Relaxed surfaces of ZrTh2Sn3Rh3 (Amm2)

Miller indices refer to the conventional cell with roughly a = 4.0 Å, b = 12.8 Å, c = 7.4 Å. A slab's termination, or an adsorbate's site, needn't be the most stable one. Unless it was free, the lattice is the bulk crystal's, which may come from another functional.

A (102) slab (9 Rh, 9 Sn, 6 Th and 3 Zr atoms), relaxed in RPBE with the first 9 atoms held:
27
Lattice="8.5701 0 0 1.4539 8.4458 0 0 0 22.5208" pbc="T T F"
Rh 2.388 3.95 10.564
Rh 5.726 6.762 10.564
Th 3.921 1.351 10.794
Th 8.027 4.811 10.794
Sn 0.71 1.639 11.301
Sn 8.289 8.024 11.301
Zr 2.78 6.872 11.401
Sn 4.827 4.442 11.849
Rh 6.671 2.254 11.957
Rh 4.067 1.585 8.082
Rh 7.772 4.706 8.082
Th 1.472 2.503 8.18
Th 7.308 7.419 8.18
Sn 1.76 5.753 8.309
Sn 4.055 7.688 8.309
Sn 6.691 2.231 8.79
Zr 4.638 4.666 8.94
Rh 1.539 8.345 9.269
Rh 2.391 0.484 13.214
Rh 9.141 6.172 13.214
Th 2.157 3.522 13.646
Th 6.187 6.917 13.646
Zr 8.155 0.493 13.845
Sn 5.08 1.708 14.288
Sn 7.479 3.729 14.288
Rh 4.698 4.596 14.469
Sn 2.941 6.681 14.688

A (102) slab (9 Rh, 9 Sn, 6 Th and 3 Zr atoms), relaxed in RPBE with the first 15 atoms held:
27
Lattice="8.5701 0 0 1.4539 8.4458 0 0 0 22.5208" pbc="T T F"
Rh 4.067 1.585 6.832
Rh 7.772 4.706 6.832
Th 1.472 2.503 6.93
Th 7.308 7.419 6.93
Sn 1.76 5.753 7.059
Sn 4.055 7.688 7.059
Sn 6.691 2.231 7.54
Zr 4.638 4.666 7.69
Rh 1.539 8.345 8.019
Rh 2.388 3.95 9.314
Rh 5.726 6.762 9.314
Th 3.921 1.351 9.544
Th 8.027 4.811 9.544
Sn 0.71 1.639 10.051
Sn 8.289 8.024 10.051
Zr 2.765 6.889 10.074
Rh 6.638 2.293 10.532
Sn 4.86 4.403 10.632
Rh 2.41 0.48 11.951
Rh 9.142 6.152 11.951
Th 2.171 3.519 12.391
Th 6.188 6.904 12.391
Zr 8.168 0.477 12.571
Sn 5.117 1.702 12.967
Sn 7.478 3.692 12.967
Rh 4.702 4.591 13.241
Sn 2.942 6.68 13.411

A (102) slab with N added as an adsorbate (1 N, 9 Rh, 9 Sn, 6 Th and 3 Zr atoms), relaxed in RPBE with the first 14 atoms held:
28
Lattice="8.5701 0 0 1.4539 8.4458 0 0 0 22.5208" pbc="T T F"
Sn 2.941 6.681 6.583
Rh 4.698 4.596 6.802
Sn 5.08 1.708 6.982
Sn 7.479 3.729 6.982
Zr 8.155 0.493 7.426
Th 2.157 3.522 7.625
Th 6.187 6.917 7.625
Rh 2.391 0.484 8.057
Rh 9.141 6.172 8.057
Rh 6.671 2.254 9.314
Sn 4.827 4.442 9.422
Zr 2.78 6.872 9.87
Sn 0.71 1.639 9.969
Sn 8.289 8.024 9.969
Th 3.938 1.348 10.376
Th 8.083 4.789 10.435
Rh 2.327 3.961 10.476
Rh 5.711 6.821 10.572
Rh 1.504 8.377 11.976
Sn 6.722 2.114 12.293
Zr 4.954 4.766 12.585
Sn 1.798 5.773 12.844
Sn 4.004 7.785 12.794
Rh 4.023 1.665 13.118
Th 1.546 2.571 13.057
Rh 7.946 4.369 13.128
Th 7.218 7.393 13.186
N 6.253 5.556 13.833

A (102) slab with N added as an adsorbate (1 N, 9 Rh, 9 Sn, 6 Th and 3 Zr atoms), relaxed in RPBE with the first 15 atoms held:
28
Lattice="8.5701 0 0 1.4539 8.4458 0 0 0 22.5208" pbc="T T F"
Rh 4.067 1.585 6.832
Rh 7.772 4.706 6.832
Th 1.472 2.503 6.93
Th 7.308 7.419 6.93
Sn 1.76 5.753 7.059
Sn 4.055 7.688 7.059
Sn 6.691 2.231 7.54
Zr 4.638 4.666 7.69
Rh 1.539 8.345 8.019
Rh 2.388 3.95 9.314
Rh 5.726 6.762 9.314
Th 3.921 1.351 9.544
Th 8.027 4.811 9.544
Sn 0.71 1.639 10.051
Sn 8.289 8.024 10.051
Zr 2.756 6.843 10.018
Rh 6.642 2.318 10.558
Sn 4.802 4.401 10.666
Rh 2.572 0.346 11.837
Rh 9.102 6.007 11.881
Th 6.156 6.952 12.359
Th 2.094 3.392 12.587
Zr 8.213 0.749 12.693
Sn 7.384 3.895 12.89
Sn 5.114 1.755 12.966
Rh 4.731 4.685 13.297
Sn 2.863 6.663 13.292
N 8.916 2.383 13.572

A (102) slab (9 Rh, 9 Sn, 6 Th and 3 Zr atoms), relaxed in RPBE with the first 14 atoms held:
27
Lattice="8.5701 0 0 1.4539 8.4458 0 0 0 22.5208" pbc="T T F"
Sn 2.941 6.681 6.583
Rh 4.698 4.596 6.802
Sn 5.08 1.708 6.982
Sn 7.479 3.729 6.982
Zr 8.155 0.493 7.426
Th 2.157 3.522 7.625
Th 6.187 6.917 7.625
Rh 2.391 0.484 8.057
Rh 9.141 6.172 8.057
Rh 6.671 2.254 9.314
Sn 4.827 4.442 9.422
Zr 2.78 6.872 9.87
Sn 0.71 1.639 9.969
Sn 8.289 8.024 9.969
Th 3.932 1.301 10.405
Th 8.074 4.792 10.405
Rh 2.353 3.958 10.594
Rh 5.724 6.799 10.595
Rh 1.547 8.335 11.992
Zr 4.649 4.653 12.306
Sn 6.694 2.226 12.447
Sn 1.777 5.731 12.921
Sn 4.074 7.666 12.922
Th 1.524 2.492 13.054
Th 7.31 7.366 13.054
Rh 4.058 1.579 13.151
Rh 7.78 4.713 13.151
